Relaxed structures: amorphous Zn0.6B0.4O1.2 on GaN

The learned potential PET-MAD made the insulator by melting and quenching. DFT then relaxed each cell, the stacks only partly.

A periodic stack with two interfaces, and hydrogen caps where the channel is cut (B26Ga120H18N120O87Zn39), relaxed in r2SCAN:
410
Lattice="9.5674 5.5237 0 -9.5674 5.5237 0 0 0 49.0877" pbc="T T T"
Ga -4.761 2.76 0.001
Ga -0.043 5.515 0.024
Ga -3.223 5.57 0.004
Ga 3.157 5.561 0.011
Ga 6.339 5.568 -0.002
Ga -1.613 2.775 0.093
Ga 1.602 2.787 0.118
N -4.817 4.615 0.601
N -1.627 4.63 0.648
N 4.744 4.618 0.6
N 7.94 4.655 0.616
N -6.363 7.352 0.594
N -3.179 7.411 0.637
N 0.012 7.375 0.568
N 3.179 7.395 0.626
N 1.517 10.169 0.631
N -3.194 1.855 0.707
N 0.009 1.891 0.704
N 1.573 4.643 0.708
Ga 0.001 1.843 2.623
Ga -7.987 4.613 2.582
Ga -4.788 4.603 2.572
Ga -1.598 4.607 2.601
Ga 1.592 4.612 2.628
Ga 4.779 4.603 2.572
Ga 7.969 4.615 2.573
Ga -6.368 7.36 2.577
Ga -3.187 7.375 2.581
Ga 0.003 7.367 2.568
Ga 3.189 7.368 2.586
Ga 6.376 7.364 2.621
N 0 0 3.237
N -4.784 2.762 3.237
N -1.595 2.762 3.237
N 1.595 2.762 3.237
N 4.784 2.762 3.237
N -6.378 5.524 3.237
N -3.189 5.524 3.237
N 0 5.524 3.237
N 3.189 5.524 3.237
N 6.378 5.524 3.237
N -1.595 8.286 3.237
N 1.595 8.286 3.237
Ga 0 0 5.194
Ga -4.784 2.762 5.194
Ga -1.595 2.762 5.194
Ga 1.595 2.762 5.194
Ga 4.784 2.762 5.194
Ga -6.378 5.524 5.194
Ga -3.189 5.524 5.194
Ga 0 5.524 5.194
Ga 3.189 5.524 5.194
Ga 6.378 5.524 5.194
Ga -1.595 8.286 5.194
Ga 1.595 8.286 5.194
N -3.189 1.841 5.835
N 0 1.841 5.835
N 3.189 1.841 5.835
N -7.973 4.603 5.835
N -4.784 4.603 5.835
N -1.595 4.603 5.835
N 1.595 4.603 5.835
N 4.784 4.603 5.835
N 7.973 4.603 5.835
N -3.189 7.365 5.835
N 0 7.365 5.835
N 3.189 7.365 5.835
Ga -3.189 1.841 7.791
Ga 0 1.841 7.791
Ga 3.189 1.841 7.791
Ga -7.973 4.603 7.791
Ga -4.784 4.603 7.791
Ga -1.595 4.603 7.791
Ga 1.595 4.603 7.791
Ga 4.784 4.603 7.791
Ga 7.973 4.603 7.791
Ga -3.189 7.365 7.791
Ga 0 7.365 7.791
Ga 3.189 7.365 7.791
N 0 0 8.432
N -4.784 2.762 8.432
N -1.595 2.762 8.432
N 1.595 2.762 8.432
N 4.784 2.762 8.432
N -6.378 5.524 8.432
N -3.189 5.524 8.432
N 0 5.524 8.432
N 3.189 5.524 8.432
N 6.378 5.524 8.432
N -1.595 8.286 8.432
N 1.595 8.286 8.432
Ga 0 0 10.389
Ga -4.784 2.762 10.389
Ga -1.595 2.762 10.389
Ga 1.595 2.762 10.389
Ga 4.784 2.762 10.389
Ga -6.378 5.524 10.389
Ga -3.189 5.524 10.389
Ga 0 5.524 10.389
Ga 3.189 5.524 10.389
Ga 6.378 5.524 10.389
Ga -1.595 8.286 10.389
Ga 1.595 8.286 10.389
N -3.189 1.841 11.029
N 0 1.841 11.029
N 3.189 1.841 11.029
N -7.973 4.603 11.029
N -4.784 4.603 11.029
N -1.595 4.603 11.029
N 1.595 4.603 11.029
N 4.784 4.603 11.029
N 7.973 4.603 11.029
N -3.189 7.365 11.029
N 0 7.365 11.029
N 3.189 7.365 11.029
H -3.189 1.841 12.049
H 0 1.841 12.049
H 3.189 1.841 12.049
H -7.973 4.603 12.049
H -1.595 4.603 12.049
H 4.784 4.603 12.049
H -3.189 7.365 12.049
H 0 7.365 12.049
H 3.189 7.365 12.049
H -3.189 1.841 16.009
H 0 1.841 16.009
H 3.189 1.841 16.009
H -7.973 4.603 16.009
H -1.595 4.603 16.009
H 4.784 4.603 16.009
H -3.189 7.365 16.009
H 0 7.365 16.009
H 3.189 7.365 16.009
N -3.189 1.841 17.029
N 0 1.841 17.029
N 3.189 1.841 17.029
N -7.973 4.603 17.029
N -4.784 4.603 17.029
N -1.595 4.603 17.029
N 1.595 4.603 17.029
N 4.784 4.603 17.029
N 7.973 4.603 17.029
N -3.189 7.365 17.029
N 0 7.365 17.029
N 3.189 7.365 17.029
Ga 0 0 17.669
Ga -4.784 2.762 17.669
Ga -1.595 2.762 17.669
Ga 1.595 2.762 17.669
Ga 4.784 2.762 17.669
Ga -6.378 5.524 17.669
Ga -3.189 5.524 17.669
Ga 0 5.524 17.669
Ga 3.189 5.524 17.669
Ga 6.378 5.524 17.669
Ga -1.595 8.286 17.669
Ga 1.595 8.286 17.669
N 0 0 19.626
N -4.784 2.762 19.626
N -1.595 2.762 19.626
N 1.595 2.762 19.626
N 4.784 2.762 19.626
N -6.378 5.524 19.626
N -3.189 5.524 19.626
N 0 5.524 19.626
N 3.189 5.524 19.626
N 6.378 5.524 19.626
N -1.595 8.286 19.626
N 1.595 8.286 19.626
Ga -3.189 1.841 20.266
Ga 0 1.841 20.266
Ga 3.189 1.841 20.266
Ga -7.973 4.603 20.266
Ga -4.784 4.603 20.266
Ga -1.595 4.603 20.266
Ga 1.595 4.603 20.266
Ga 4.784 4.603 20.266
Ga 7.973 4.603 20.266
Ga -3.189 7.365 20.266
Ga 0 7.365 20.266
Ga 3.189 7.365 20.266
N -3.189 1.841 22.223
N 0 1.841 22.223
N 3.189 1.841 22.223
N -7.973 4.603 22.223
N -4.784 4.603 22.223
N -1.595 4.603 22.223
N 1.595 4.603 22.223
N 4.784 4.603 22.223
N 7.973 4.603 22.223
N -3.189 7.365 22.223
N 0 7.365 22.223
N 3.189 7.365 22.223
Ga 0 0 22.863
Ga -4.784 2.762 22.863
Ga -1.595 2.762 22.863
Ga 1.595 2.762 22.863
Ga 4.784 2.762 22.863
Ga -6.378 5.524 22.863
Ga -3.189 5.524 22.863
Ga 0 5.524 22.863
Ga 3.189 5.524 22.863
Ga 6.378 5.524 22.863
Ga -1.595 8.286 22.863
Ga 1.595 8.286 22.863
N 0 0 24.82
N -4.784 2.762 24.82
N -1.595 2.762 24.82
N 1.595 2.762 24.82
N 4.784 2.762 24.82
N -6.378 5.524 24.82
N -3.189 5.524 24.82
N 0 5.524 24.82
N 3.189 5.524 24.82
N 6.378 5.524 24.82
N -1.595 8.286 24.82
N 1.595 8.286 24.82
Ga -4.785 4.6 25.445
Ga -6.382 7.353 25.428
Ga 1.586 10.127 25.431
Ga -3.181 1.842 25.488
Ga 0.01 1.845 25.464
Ga -1.588 4.591 25.507
Ga 1.599 4.604 25.508
Ga 4.779 4.61 25.477
Ga -3.188 7.364 25.451
Ga 0.006 7.356 25.489
Ga 3.202 7.366 25.517
Ga -1.595 10.124 25.454
N -6.363 7.287 27.338
N 1.555 10.113 27.343
N -3.141 1.821 27.447
N 0.061 1.843 27.401
N -4.779 4.588 27.365
N 4.776 4.593 27.428
N -3.181 7.35 27.399
N -1.585 10.098 27.382
N -1.59 4.551 27.507
N 1.618 4.587 27.476
N 0.029 7.321 27.459
N 3.245 7.379 27.527
Ga -4.813 8.252 27.943
Ga -6.404 5.453 27.979
Ga -3.207 5.512 28.013
Ga -1.582 8.268 28.023
Ga 1.607 8.311 28.046
Ga -0.005 11.043 28
Ga -1.526 2.679 28.126
Ga 1.677 2.718 28.064
Ga -4.686 2.799 28.108
Ga 6.4 5.485 28.066
Ga 0.014 5.477 28.164
Ga 3.206 5.507 28.183
O 2.09 2.519 29.848
O -6.553 5.015 29.767
O 9.341 5.603 29.833
O -5.039 8.047 29.777
O -4.156 3.233 29.888
O 6.476 5.5 29.872
O -3.532 5.588 29.858
O -1.687 8.183 29.869
O 1.451 8.654 29.875
O -1.087 2.366 29.981
O -0.012 5.462 30.022
O 3.252 5.473 30.025
B 3.292 2.3 30.428
B 2.151 9.713 30.444
B -4.127 4.502 30.467
B -0.722 1.13 30.572
Zn -0.162 7.39 30.844
Zn -3.401 7.554 30.794
Zn -1.893 9.918 30.922
Zn 4.894 5.368 31
Zn -0.656 3.937 31.171
Zn 1.797 5.424 31.256
O -6.136 7.408 31.731
O -7.5 4.399 31.807
O -4.475 4.575 31.792
O -0.95 0.898 31.901
Zn -3.456 2.485 31.858
O 5.783 3.836 32.015
O 0.968 3.933 32.235
O 1.069 6.892 32.24
Zn -6.087 5.592 32.35
O -2.33 6.936 32.34
O -2.071 3.649 32.464
O 5.234 6.55 32.535
O -0.974 8.91 32.456
Zn 1.434 8.504 33
Zn 4.343 3.037 33.068
Zn -3.112 5.335 33.112
B -1.735 7.92 33.105
Zn -0.265 10.813 33.303
B 1.375 3.419 33.428
Zn 6.152 5.251 33.562
O 2.655 3.629 33.858
O -4.944 6.121 33.953
Zn -1.371 3.12 34.193
O 0.514 2.699 34.262
O 1.109 9.753 34.427
O -1.805 7.836 34.482
O 7.804 5.13 34.599
O 5.072 3.925 34.808
O -2.368 4.786 34.848
Zn -0.413 8.893 35.222
B -5.106 6.22 35.284
Zn 3.432 3.803 35.68
Zn -2.921 9.082 35.713
O -2.083 2.213 35.837
Zn 1.377 2.003 35.949
B -2.996 4.915 35.998
O -6.135 6.764 35.978
O -4.105 5.717 36.207
Zn 8.203 5.923 36.413
Zn 1.636 10.064 36.605
O 0.514 0.512 36.668
O 2.101 3.518 36.886
O 0.471 8.385 36.894
B -2.097 2.868 37.006
O -2.577 4.185 37.148
O 7.373 4.318 37.27
B 0.22 7.135 37.453
O -1.115 6.831 37.657
Zn -5.363 6.28 37.84
O -6.49 4.578 37.9
O 1.242 6.424 38.004
O -1.635 2.185 38.11
Zn 1.478 4.508 38.325
Zn -1.328 8.761 38.438
Zn -1.617 5.324 38.705
B -0.693 2.649 39.015
B -5.933 3.955 38.981
O -0.299 3.957 38.964
O -4.619 7.499 39.059
O -4.878 4.685 39.528
Zn 1.546 7.507 39.614
O 3.276 8.304 39.56
O -0.089 1.759 39.841
O 2.713 4.316 39.846
O -0.259 8.288 39.971
Zn 3.458 2.543 40.062
B -3.657 4.25 40.08
O -3.38 2.964 40.281
O -2.751 5.307 40.266
B 3.013 5.346 40.67
Zn -3.579 7.06 40.692
Zn 4.715 7.447 40.768
B 0.674 2.106 40.943
O 1.958 1.679 41.033
O 2.032 6.242 41.04
O 4.319 5.553 41.123
B -0.653 8.107 41.276
O -1.971 7.956 41.681
O 0.037 2.85 41.916
O -5.023 7.877 41.859
Zn 4.946 4.108 42.316
O 0.27 8.09 42.316
O 3.936 8.029 42.632
O -3.916 4.163 42.723
Zn 1.953 7.191 42.732
Zn 2.872 1.776 42.798
B -5.183 3.826 42.85
B 0.508 3.586 42.992
O -6.165 4.767 43.099
Zn -2.228 4.457 43.283
O 1.822 3.484 43.395
O -0.392 4.395 43.636
Zn -1.221 8.066 43.609
O 4.931 4.94 43.995
Zn 4.459 6.888 44.126
B -6.911 5.014 44.219
O -7.53 6.203 44.227
O 2.498 6.402 44.449
Zn 3.062 4.471 44.553
O -2.425 5.172 45.124
O -2.008 9.131 45.052
O 2.547 9.575 45.212
O 3.579 2.707 45.304
O 5.922 7.061 45.318
Zn 6.308 4.977 45.431
O -0.313 7.606 45.364
O -4.234 6.665 45.509
O -0.127 2.309 45.58
Zn 1.778 1.948 45.652
Zn -0.968 4.13 45.833
Zn 1.485 7.121 45.926
B -3.25 5.822 46.011
B -1.203 8.461 45.994
B -4.933 7.735 46.053
B -7.108 4.189 46.591
B 5.668 7.075 46.667
B -0.604 1.773 46.75
B 1.549 4.591 47.243
O 0.255 5.124 47.197
O -6.679 5.312 47.216
O -4.572 8.333 47.218
O 1.916 8.585 47.221
O -0.116 0.602 47.259
O 2.579 5.507 47.257
O -3.002 5.61 47.319
O 6.082 5.852 47.261
O 4.97 8.049 47.286
O -1.333 8.664 47.304
O -1.534 2.615 47.355
O 1.741 3.233 47.374
Ga -0.06 0.086 49.039
Ga 4.794 2.775 49.019
Ga -6.434 5.507 49.05
Ga -1.599 8.332 49.056
Ga 1.604 8.347 49.078

A periodic stack with two interfaces, and hydrogen caps where the channel is cut (B26Ga120H18N120O87Zn39), relaxed in r2SCAN:
410
Lattice="9.5674 5.5237 0 -9.5674 5.5237 0 0 0 48.0318" pbc="T T T"
Ga -4.848 2.848 0.025
Ga 0.019 5.575 0.026
Ga 0.022 0.014 0.063
Ga -6.374 5.571 0.092
Ga -1.579 8.294 0.089
Ga 1.624 8.329 0.096
N -3.209 1.901 0.543
N 3.17 1.913 0.588
N -1.564 4.641 0.633
N 1.605 4.631 0.598
N 4.802 4.636 0.578
N 7.984 4.619 0.644
N -3.179 7.373 0.634
N -0.012 1.847 0.701
N -7.942 4.631 0.701
N -4.761 4.667 0.677
N 0.017 7.391 0.734
N 3.195 7.363 0.656
Ga -0.001 1.846 2.612
Ga -3.19 1.852 2.553
Ga 3.186 1.859 2.573
Ga -7.97 4.605 2.626
Ga -4.774 4.613 2.606
Ga -1.591 4.612 2.578
Ga 1.598 4.61 2.568
Ga 4.783 4.609 2.551
Ga 7.974 4.606 2.6
Ga -3.19 7.359 2.582
Ga 0.002 7.364 2.637
Ga 3.19 7.358 2.595
N 0 0 3.237
N -4.784 2.762 3.237
N -1.595 2.762 3.237
N 1.595 2.762 3.237
N 4.784 2.762 3.237
N -6.378 5.524 3.237
N -3.189 5.524 3.237
N 0 5.524 3.237
N 3.189 5.524 3.237
N 6.378 5.524 3.237
N -1.595 8.286 3.237
N 1.595 8.286 3.237
Ga 0 0 5.194
Ga -4.784 2.762 5.194
Ga -1.595 2.762 5.194
Ga 1.595 2.762 5.194
Ga 4.784 2.762 5.194
Ga -6.378 5.524 5.194
Ga -3.189 5.524 5.194
Ga 0 5.524 5.194
Ga 3.189 5.524 5.194
Ga 6.378 5.524 5.194
Ga -1.595 8.286 5.194
Ga 1.595 8.286 5.194
N -3.189 1.841 5.835
N 0 1.841 5.835
N 3.189 1.841 5.835
N -7.973 4.603 5.835
N -4.784 4.603 5.835
N -1.595 4.603 5.835
N 1.595 4.603 5.835
N 4.784 4.603 5.835
N 7.973 4.603 5.835
N -3.189 7.365 5.835
N 0 7.365 5.835
N 3.189 7.365 5.835
Ga -3.189 1.841 7.792
Ga 0 1.841 7.792
Ga 3.189 1.841 7.792
Ga -7.973 4.603 7.792
Ga -4.784 4.603 7.792
Ga -1.595 4.603 7.792
Ga 1.595 4.603 7.792
Ga 4.784 4.603 7.792
Ga 7.973 4.603 7.792
Ga -3.189 7.365 7.792
Ga 0 7.365 7.792
Ga 3.189 7.365 7.792
N 0 0 8.432
N -4.784 2.762 8.432
N -1.595 2.762 8.432
N 1.595 2.762 8.432
N 4.784 2.762 8.432
N -6.378 5.524 8.432
N -3.189 5.524 8.432
N 0 5.524 8.432
N 3.189 5.524 8.432
N 6.378 5.524 8.432
N -1.595 8.286 8.432
N 1.595 8.286 8.432
Ga 0 0 10.389
Ga -4.784 2.762 10.389
Ga -1.595 2.762 10.389
Ga 1.595 2.762 10.389
Ga 4.784 2.762 10.389
Ga -6.378 5.524 10.389
Ga -3.189 5.524 10.389
Ga 0 5.524 10.389
Ga 3.189 5.524 10.389
Ga 6.378 5.524 10.389
Ga -1.595 8.286 10.389
Ga 1.595 8.286 10.389
N -3.189 1.841 11.029
N 0 1.841 11.029
N 3.189 1.841 11.029
N -7.973 4.603 11.029
N -4.784 4.603 11.029
N -1.595 4.603 11.029
N 1.595 4.603 11.029
N 4.784 4.603 11.029
N 7.973 4.603 11.029
N -3.189 7.365 11.029
N 0 7.365 11.029
N 3.189 7.365 11.029
H -3.189 1.841 12.049
H 0 1.841 12.049
H 3.189 1.841 12.049
H -7.973 4.603 12.049
H -1.595 4.603 12.049
H 4.784 4.603 12.049
H -3.189 7.365 12.049
H 0 7.365 12.049
H 3.189 7.365 12.049
H -3.189 1.841 16.009
H 0 1.841 16.009
H 3.189 1.841 16.009
H -7.973 4.603 16.009
H -1.595 4.603 16.009
H 4.784 4.603 16.009
H -3.189 7.365 16.009
H 0 7.365 16.009
H 3.189 7.365 16.009
N -3.189 1.841 17.029
N 0 1.841 17.029
N 3.189 1.841 17.029
N -7.973 4.603 17.029
N -4.784 4.603 17.029
N -1.595 4.603 17.029
N 1.595 4.603 17.029
N 4.784 4.603 17.029
N 7.973 4.603 17.029
N -3.189 7.365 17.029
N 0 7.365 17.029
N 3.189 7.365 17.029
Ga 0 0 17.669
Ga -4.784 2.762 17.669
Ga -1.595 2.762 17.669
Ga 1.595 2.762 17.669
Ga 4.784 2.762 17.669
Ga -6.378 5.524 17.669
Ga -3.189 5.524 17.669
Ga 0 5.524 17.669
Ga 3.189 5.524 17.669
Ga 6.378 5.524 17.669
Ga -1.595 8.286 17.669
Ga 1.595 8.286 17.669
N 0 0 19.626
N -4.784 2.762 19.626
N -1.595 2.762 19.626
N 1.595 2.762 19.626
N 4.784 2.762 19.626
N -6.378 5.524 19.626
N -3.189 5.524 19.626
N 0 5.524 19.626
N 3.189 5.524 19.626
N 6.378 5.524 19.626
N -1.595 8.286 19.626
N 1.595 8.286 19.626
Ga -3.189 1.841 20.266
Ga 0 1.841 20.266
Ga 3.189 1.841 20.266
Ga -7.973 4.603 20.266
Ga -4.784 4.603 20.266
Ga -1.595 4.603 20.266
Ga 1.595 4.603 20.266
Ga 4.784 4.603 20.266
Ga 7.973 4.603 20.266
Ga -3.189 7.365 20.266
Ga 0 7.365 20.266
Ga 3.189 7.365 20.266
N -3.189 1.841 22.223
N 0 1.841 22.223
N 3.189 1.841 22.223
N -7.973 4.603 22.223
N -4.784 4.603 22.223
N -1.595 4.603 22.223
N 1.595 4.603 22.223
N 4.784 4.603 22.223
N 7.973 4.603 22.223
N -3.189 7.365 22.223
N 0 7.365 22.223
N 3.189 7.365 22.223
Ga 0 0 22.863
Ga -4.784 2.762 22.863
Ga -1.595 2.762 22.863
Ga 1.595 2.762 22.863
Ga 4.784 2.762 22.863
Ga -6.378 5.524 22.863
Ga -3.189 5.524 22.863
Ga 0 5.524 22.863
Ga 3.189 5.524 22.863
Ga 6.378 5.524 22.863
Ga -1.595 8.286 22.863
Ga 1.595 8.286 22.863
N 0 0 24.82
N -4.784 2.762 24.82
N -1.595 2.762 24.82
N 1.595 2.762 24.82
N 4.784 2.762 24.82
N -6.378 5.524 24.82
N -3.189 5.524 24.82
N 0 5.524 24.82
N 3.189 5.524 24.82
N 6.378 5.524 24.82
N -1.595 8.286 24.82
N 1.595 8.286 24.82
Ga -3.192 1.851 25.411
Ga -7.957 4.618 25.445
Ga 1.589 4.597 25.435
Ga 3.192 7.349 25.444
Ga -1.586 10.117 25.438
Ga 0.003 1.835 25.503
Ga 3.197 1.849 25.519
Ga -4.793 4.613 25.512
Ga -1.603 4.598 25.493
Ga 4.766 4.592 25.47
Ga -3.196 7.356 25.466
Ga -0.006 7.356 25.454
N 1.548 4.555 27.337
N 6.349 7.372 27.311
N -7.92 4.623 27.37
N 4.742 4.582 27.442
N -3.194 7.31 27.405
N -0.009 7.324 27.408
N 3.165 7.286 27.381
N -1.593 10.075 27.371
N -0.001 1.78 27.512
N 3.224 1.891 27.503
N -4.82 4.608 27.5
N -1.619 4.552 27.479
Ga 6.363 5.529 27.866
Ga 1.605 8.282 27.892
Ga 0.008 5.474 28.045
Ga -1.601 8.235 28.02
Ga 4.741 8.233 28.002
Ga 0.016 10.938 28.042
Ga -1.643 2.684 28.06
Ga 1.59 2.781 28.113
Ga 3.096 5.445 28.064
Ga -3.198 5.498 28.131
Ga -4.693 8.301 28.145
Ga -6.405 5.574 28.205
O 6.5 5.596 29.658
O 1.678 8.424 29.716
O 4.645 8.042 29.811
O 0.218 10.424 29.833
O -2.044 2.326 29.884
O 1.524 3.134 29.949
O 0.138 5.203 29.876
O 2.591 5.359 29.875
O -1.699 8.078 29.858
O -3.189 5.448 30.049
O -6.453 6.022 30.032
O -4.097 8.367 30.007
B 7.046 6.608 30.345
B 1.418 4.557 30.407
B 0.854 9.291 30.39
B -2.788 8.585 30.526
Zn 3.117 7.153 30.571
Zn -3.666 3.616 30.696
Zn -4.741 6.553 30.805
Zn 1.767 1.468 31.139
Zn -1.298 5.743 31.081
O 7.192 6.382 31.686
O 0.589 9.078 31.685
O -2.549 9.185 31.761
Zn -0.783 10.492 31.796
O 1.244 4.62 31.866
O 0.268 1.082 32.327
O -1.888 4.147 32.302
Zn -1.205 2.347 32.38
Zn 5.722 5.111 32.45
O 2.876 7.156 32.392
O -4.214 3.833 32.567
O -5.096 7.179 32.59
Zn 1.032 7.332 32.628
O -0.835 6.704 32.733
O 2.361 2.707 32.795
B 3.786 2.863 32.752
B 1.445 3.778 32.924
O 4.255 4.081 32.905
B -3.044 4.279 33.095
Zn 4.071 8.001 33.506
Zn -1.701 8.306 33.506
O 5.484 6.555 33.766
O -0.339 9.776 34.044
O 0.648 3.884 34.056
O -1.776 1.727 34.182
Zn -0.771 5.365 34.162
Zn 0.021 0.678 34.296
O -2.914 4.9 34.319
Zn -4.307 6.587 34.377
B 6.506 6.997 34.544
O 1.166 7.966 34.508
B 0.884 9.281 34.491
O -3.107 8.003 34.727
O -7.708 4.717 34.871
B -6.287 4.668 35.147
O -5.571 3.477 35.164
O -5.68 5.828 35.422
Zn 0.22 3.084 35.918
Zn 5.765 3.763 35.866
O 6.173 7.287 35.873
Zn -3.554 3.807 35.971
O -0.335 5.978 35.998
O 0.059 1.159 36.176
Zn 4.389 6.711 36.432
Zn 1.08 7.404 36.408
O 4.402 4.755 36.514
O -1.487 3.989 36.569
O 7.422 4.568 36.646
O 0.001 9.033 36.773
B -1.04 5.235 36.897
Zn 7.787 6.45 36.941
B -1.336 9.061 37.02
Zn 2.688 4.749 37.236
Zn -8.644 5.223 37.204
O 2.631 6.668 37.151
O 1.319 3.529 37.559
O -1.911 7.954 37.639
O -4.114 3.531 37.87
O -1.259 5.75 38.198
O 2.126 9.708 38.325
B -1.129 7.165 38.44
O -2.686 1.675 38.477
B 0.978 2.714 38.639
B -3.2 2.919 38.718
Zn -5.656 4.186 38.765
O 1.708 1.557 38.891
O -0.2 0.13 38.954
O -0.106 2.94 39.418
O -0.294 7.574 39.386
B 0.929 0.577 39.579
Zn 1.222 8.793 39.699
Zn -1.059 4.517 39.82
O -2.801 3.517 39.892
Zn -1.515 1.331 39.987
O -5.48 4.575 40.605
O -8.27 5.653 40.812
Zn -6.452 6.12 41.146
Zn -3.845 4.26 41.331
O -1.119 5.595 41.359
O -5.491 7.613 41.54
Zn -0.709 7.596 41.524
O 1.17 8.099 41.508
O 7.909 6.266 41.747
O -2.292 8.579 41.676
O 3.194 6.906 41.776
O 4.629 4.999 41.976
Zn 6.728 4.837 42.212
Zn -3.79 7.703 42.246
O 1.134 2.578 42.322
B 2.062 7.477 42.339
Zn 0.128 0.893 42.378
Zn 3.236 3.535 42.435
B 4.155 6.175 42.477
B -1.654 5.487 42.621
O -2.787 4.671 42.817
B 0.904 3.477 43.291
O 1.767 4.545 43.369
O -1.175 6.313 43.568
O 4.589 6.638 43.703
O 1.838 7.436 43.701
O -8.62 5.906 44.101
O -0.111 3.313 44.232
O 6.247 4.4 44.159
O -3.892 7.105 44.167
O -5.591 4.408 44.309
O 3.586 2.688 44.412
Zn -3.727 4.96 44.452
O 8.425 5.013 44.612
Zn 3.492 7.937 44.573
Zn 1.63 5.757 44.824
B -4.772 7.854 44.94
Zn 2.253 1.443 45.039
B 7.131 4.96 45.029
Zn 4.696 5.129 45.051
B -9.516 5.504 45.06
Zn -2.146 6.879 45.121
B -0.072 3.038 45.574
B -5.791 4.481 45.662
O 3.21 5.655 46.086
O -1.235 2.929 46.234
O 1.207 2.858 46.16
O -3.027 5.429 46.16
O 6.574 5.528 46.164
O 0.223 6.118 46.203
B 0.147 7.529 46.207
O -4.399 8.25 46.198
O -5.491 3.287 46.331
O -6.275 5.613 46.254
O -9.182 5.688 46.346
O -1.142 8.072 46.274
O 1.26 8.276 46.311
Ga 3.194 5.551 47.928
Ga -1.557 2.799 48.013
Ga 1.523 2.787 48.015
Ga 4.811 2.781 47.986
Ga -3.166 5.53 47.961
Ga 6.418 5.552 47.995
